Relaxed surfaces of BaNd2S4 (Pnma)

Miller indices refer to the conventional cell with roughly a = 12.2 Å, b = 4.2 Å, c = 14.9 Å. A slab's termination, or an adsorbate's site, needn't be the most stable one. Unless it was free, the lattice is the bulk crystal's, which may come from another functional.

A (001) slab (4 Ba, 8 Nd and 16 S atoms), relaxed in r2SCAN:
28
Lattice="4.1958 0 0 0 12.3665 0 0 0 29.7728" pbc="T T F"
S 3.147 12.084 8.06
S 1.049 3.55 8.563
Ba 3.147 9.334 9.204
Nd 1.049 0.878 9.374
Nd 3.147 4.76 9.799
S 1.049 6.988 9.813
S 1.049 10.737 11.007
S 3.147 1.832 11.371
S 3.147 5.338 12.494
Nd 1.049 7.302 12.668
Nd 3.147 11.665 12.753
Ba 1.049 3.15 13.564
S 3.147 8.95 13.705
S 1.049 0.02 14.433
S 1.049 6.203 15.339
S 3.147 2.767 16.068
Ba 1.049 9.334 16.208
Nd 3.147 5.482 17.02
Nd 1.049 1.119 17.105
S 3.147 11.521 17.279
S 3.147 8.015 18.401
S 1.049 4.554 18.766
S 1.049 0.804 19.96
Nd 3.147 10.943 19.973
Nd 1.049 7.061 20.398
Ba 3.147 3.151 20.569
S 1.049 9.733 21.21
S 3.147 5.9 21.713

A (100) slab (4 Ba, 8 Nd and 16 S atoms), relaxed in r2SCAN:
28
Lattice="4.1958 0 0 0 14.9381 0 0 0 28.1108" pbc="T T F"
Ba 3.147 4.969 8.312
S 1.049 2.739 8.386
S 1.049 7.12 9.274
S 3.147 13.805 9.816
Nd 3.147 1.575 9.986
Nd 3.147 8.956 10.165
S 1.049 10.579 10.743
S 3.147 4.265 11.294
Nd 1.049 13.331 11.553
S 1.049 1.2 11.936
Nd 1.049 5.897 12.1
S 3.147 7.837 12.604
S 3.147 12.37 13.446
Ba 1.049 9.925 14.038
Ba 3.147 2.456 14.072
S 1.049 4.901 14.665
S 1.049 0.368 15.506
Nd 3.147 13.366 16.011
S 3.147 8.669 16.175
Nd 3.147 5.862 16.558
S 1.049 11.734 16.817
S 3.147 3.11 17.368
Nd 1.049 1.487 17.946
Nd 1.049 9.044 18.125
S 1.049 6.336 18.295
S 3.147 14.589 18.837
S 3.147 10.209 19.725
Ba 1.049 12.438 19.799

A (101) slab (8 Ba, 16 Nd and 32 S atoms), relaxed in r2SCAN with the first 32 atoms held:
56
Lattice="4.1958 0 0 0 19.3927 0 0 0 36.0006" pbc="T T F"
S 3.147 18.812 12.321
Nd 3.147 16.05 13.099
S 3.147 6.083 13.375
Ba 1.049 11.635 13.982
S 1.049 2.052 14.525
Nd 1.049 7.609 14.615
S 1.049 16.984 14.83
S 3.147 13.916 14.918
Nd 3.147 3.898 15.132
S 3.147 9.455 15.222
Ba 3.147 19.265 15.765
S 1.049 5.424 16.372
Nd 1.049 14.849 16.648
S 1.049 12.088 17.426
S 3.147 2.618 17.7
Nd 3.147 10.315 17.924
S 1.049 18.577 18.175
S 1.049 8.412 18.562
S 3.147 15.101 18.575
Ba 3.147 5.917 18.788
Nd 1.049 1.798 19.349
Nd 3.147 17.595 19.924
Ba 1.049 13.476 20.485
S 1.049 4.292 20.698
S 3.147 10.98 20.711
S 3.147 0.816 21.098
Nd 1.049 9.078 21.349
S 1.049 16.774 21.573
S 3.147 7.305 21.847
Nd 3.147 4.543 22.625
S 3.147 13.969 22.901
Ba 1.049 0.128 23.508
S 1.049 4.305 8.266
S 3.147 14.646 8.271
Nd 3.147 2.614 8.618
S 1.049 10.79 8.815
S 1.049 0.545 9.012
Ba 3.147 17.443 9.356
Nd 1.049 13.496 9.579
Nd 3.147 10.084 10.418
Ba 1.049 5.559 11.084
S 1.049 15.915 11.201
S 3.147 3.111 11.309
S 3.147 12.488 11.63
Nd 1.049 1.139 11.852
S 1.049 8.702 11.921
S 1.049 5.676 24.154
S 1.049 9.906 24.223
Nd 1.049 15.596 24.213
S 3.147 2.517 24.66
Nd 3.147 12.012 24.685
S 3.147 17.404 24.729
Ba 3.147 7.703 25.146
S 1.049 13.299 25.895
Nd 1.049 3.958 26.22
S 3.147 5.352 27.253

A (302) slab (12 Ba, 24 Nd and 48 S atoms), relaxed in r2SCAN with the first 32 atoms held:
84
Lattice="4.1958 0 0 0 51.1862 0 0 0 26.5523" pbc="T T F"
S 3.147 13.608 11.255
S 3.147 28.113 11.434
S 1.049 17.098 11.509
S 1.049 31.603 11.688
S 1.049 49.714 11.714
S 3.147 7.142 11.865
S 3.147 35.065 11.86
S 1.049 2.967 12.245
S 3.147 23.667 12.766
Nd 1.049 21.679 13.039
Ba 1.049 26.161 13.009
Ba 3.147 0.595 13.057
Nd 1.049 47.278 13.103
Nd 3.147 4.668 13.185
S 3.147 19.844 13.199
Nd 3.147 30.313 13.224
Nd 1.049 33.952 13.328
Nd 1.049 8.41 13.367
Nd 3.147 16.986 13.449
S 1.049 44.42 13.354
Ba 1.049 12.484 13.495
Ba 3.147 38.104 13.544
Nd 3.147 42.586 13.513
S 1.049 40.598 13.786
S 3.147 10.111 14.307
S 1.049 5.937 14.687
S 1.049 29.199 14.692
S 3.147 14.551 14.838
S 3.147 32.662 14.864
S 3.147 47.167 15.043
S 1.049 36.152 15.118
S 1.049 50.657 15.297
S 1.049 12.472 8.194
S 1.049 30.529 8.152
S 3.147 16.419 8.422
S 3.147 39.324 8.393
S 1.049 47.639 8.493
S 1.049 35.099 8.635
S 3.147 4.579 9.143
Ba 3.147 32.646 9.271
S 3.147 0.78 9.496
Nd 1.049 2.55 9.522
Nd 1.049 15.025 9.474
Nd 3.147 36.694 9.515
Ba 1.049 6.815 9.622
Nd 3.147 11.489 9.646
S 1.049 25.48 9.661
Nd 1.049 28.548 9.744
Nd 3.147 48.911 9.721
Nd 1.049 40.332 9.83
Ba 3.147 18.966 10.045
Nd 3.147 23.67 10.035
Ba 1.049 44.847 9.988
S 1.049 21.629 10.094
S 3.147 42.354 10.623
S 1.049 9.814 10.84
S 1.049 38.039 11.221
S 3.147 46.584 11.351
S 1.049 17.68 15.201
S 3.147 26.226 15.331
S 3.147 3.264 15.712
S 1.049 21.911 15.929
Nd 1.049 40.594 16.517
S 3.147 42.636 16.459
Ba 1.049 45.299 16.508
Ba 3.147 19.418 16.564
Nd 3.147 23.932 16.722
Nd 1.049 15.354 16.831
Nd 3.147 35.717 16.809
Nd 1.049 1.59 16.906
Ba 3.147 6.264 16.931
S 3.147 38.784 16.891
Nd 3.147 10.528 17.03
Nd 1.049 27.57 17.037
S 1.049 12.298 17.056
Nd 3.147 49.24 17.079
Ba 1.049 31.619 17.281
S 1.049 8.5 17.409
S 3.147 29.165 17.917
S 3.147 16.626 18.059
S 1.049 47.845 18.13
S 1.049 24.941 18.159
S 3.147 0.606 18.358
S 3.147 33.736 18.4
